Relaxed structures: Im-3m Li(100) on Fm-3m ThGe(100)

8 cells of Li(100) on 5 of ThGe(100), with [011] along [01-3]; the film is strained by −2.2% and −2.2% in the plane and +4.4% along its normal. The learned potential PET-MAD placed the film on the substrate, for up to three pairs of terminations. DFT then relaxed up to 6 Å on each side of the interface, with the rest of the substrate held and the rest of the film rigid, and the same atoms of each slab alone.

The interface (Ge20Li56Th20), relaxed in r2SCAN+rVV10:
96
Lattice="4.2951 8.5902 0 -8.5902 4.2951 0 0 0 35.84" pbc="T T F"
Ge -8.583 4.295 6.95
Ge -4.288 4.295 6.95
Ge 0.007 4.295 6.95
Ge -4.288 8.59 6.95
Ge 0.007 8.59 6.95
Th -2.142 2.148 7.119
Th -6.438 6.444 7.119
Th -2.142 6.444 7.119
Th 2.153 6.444 7.119
Th -2.142 10.739 7.119
Th 0.002 0.004 10.069
Ge -2.15 2.153 10.051
Th -4.293 4.299 10.069
Th 0.002 4.299 10.069
Ge -6.445 6.448 10.051
Ge -2.15 6.448 10.051
Ge 2.146 6.448 10.051
Th -4.293 8.595 10.069
Th 0.002 8.595 10.069
Ge -2.149 10.743 10.051
Ge -4.291 4.296 13.032
Ge 0.002 4.299 13.042
Ge -4.292 8.594 13.028
Ge 0.002 8.596 13.039
Ge 0.002 0.001 13.053
Th -2.142 2.148 13.076
Th -6.441 6.443 13.081
Th -2.144 6.446 13.076
Th 2.148 6.447 13.081
Th -2.145 10.744 13.075
Th -4.268 4.274 15.904
Th -0.011 4.284 15.923
Th -4.294 8.62 15.894
Th 0.017 8.614 15.915
Th -4.297 12.861 15.945
Ge -6.431 6.446 16.415
Ge -2.151 6.455 16.436
Ge 2.139 6.427 16.489
Ge -2.138 10.752 16.644
Ge -2.113 2.135 16.651
Li -4.235 2.166 18.301
Li -6.426 4.497 18.289
Li -4.374 6.416 18.253
Li 0.019 6.482 18.306
Li -2.18 8.464 18.259
Li 0.196 2.197 18.36
Li 2.134 8.359 18.427
Li -6.38 8.537 18.401
Li -2.169 4.602 18.506
Li -4.521 10.623 18.606
Li -2.009 2.064 19.725
Li -2.06 10.963 19.736
Li 0.224 4.707 20.352
Li -3.829 7.896 20.431
Li -0.458 8.504 20.385
Li -6.55 6.306 20.673
Li -4.248 4.562 20.813
Li -4.13 12.745 21.166
Li 1.753 7.38 21.489
Li -1.757 6.245 21.67
Li -5.952 8.872 21.77
Li -3.833 2.011 21.889
Li -0.718 2.955 21.994
Li -2.756 9.747 22.041
Li -1.699 1.01 23.624
Li -5.994 3.158 23.624
Li -2.772 4.231 23.624
Li 0.449 5.305 23.624
Li -7.067 6.379 23.624
Li -3.846 7.453 23.624
Li -0.625 8.526 23.624
Li -4.92 10.674 23.624
Li -3.848 2.088 25.383
Li -0.627 3.162 25.383
Li -8.143 4.236 25.383
Li -4.922 5.309 25.383
Li -1.7 6.383 25.383
Li 1.521 7.457 25.383
Li -5.996 8.531 25.383
Li -2.774 9.604 25.383
Li -1.701 1.02 27.157
Li -5.996 3.168 27.157
Li -2.775 4.242 27.157
Li 0.447 5.316 27.157
Li -7.07 6.389 27.157
Li -3.848 7.463 27.157
Li -0.627 8.537 27.157
Li -4.922 10.684 27.157
Li -3.851 2.097 29.076
Li -0.63 3.171 29.076
Li -8.146 4.244 29.076
Li -4.925 5.318 29.076
Li -1.704 6.392 29.076
Li 1.518 7.466 29.076
Li -5.999 8.539 29.076
Li -2.777 9.613 29.076

The strained slab of Im-3m Li(100) alone (Li56), relaxed in r2SCAN+rVV10:
56
Lattice="4.2951 8.5902 0 -8.5902 4.2951 0 0 0 24" pbc="T T F"
Li -3.822 2.064 6.434
Li -0.601 3.138 6.434
Li -8.117 4.211 6.434
Li -4.896 5.285 6.434
Li -1.674 6.359 6.434
Li 1.547 7.433 6.434
Li -5.97 8.506 6.434
Li -2.748 9.58 6.434
Li -1.673 0.988 8.308
Li -5.969 3.135 8.308
Li -2.747 4.209 8.308
Li 0.474 5.283 8.308
Li -7.042 6.357 8.308
Li -3.821 7.43 8.308
Li -0.6 8.504 8.308
Li -4.895 10.652 8.308
Li -3.82 2.059 10.146
Li -0.599 3.133 10.146
Li -8.115 4.206 10.146
Li -4.894 5.28 10.146
Li -1.673 6.354 10.146
Li 1.549 7.428 10.146
Li -5.968 8.502 10.146
Li -2.746 9.575 10.146
Li -1.672 0.983 11.999
Li -5.967 3.131 11.999
Li -2.745 4.204 11.999
Li 0.476 5.278 11.999
Li -7.041 6.352 11.999
Li -3.819 7.426 11.999
Li -0.598 8.499 11.999
Li -4.893 10.647 11.999
Li -3.821 2.061 13.759
Li -0.6 3.135 13.759
Li -8.116 4.208 13.759
Li -4.895 5.282 13.759
Li -1.674 6.356 13.759
Li 1.548 7.43 13.759
Li -5.969 8.504 13.759
Li -2.748 9.577 13.759
Li -1.674 0.993 15.533
Li -5.969 3.141 15.533
Li -2.748 4.215 15.533
Li 0.474 5.288 15.533
Li -7.043 6.362 15.533
Li -3.822 7.436 15.533
Li -0.6 8.51 15.533
Li -4.895 10.657 15.533
Li -3.824 2.07 17.452
Li -0.603 3.143 17.452
Li -8.12 4.217 17.452
Li -4.898 5.291 17.452
Li -1.677 6.365 17.452
Li 1.544 7.439 17.452
Li -5.972 8.512 17.452
Li -2.751 9.586 17.452
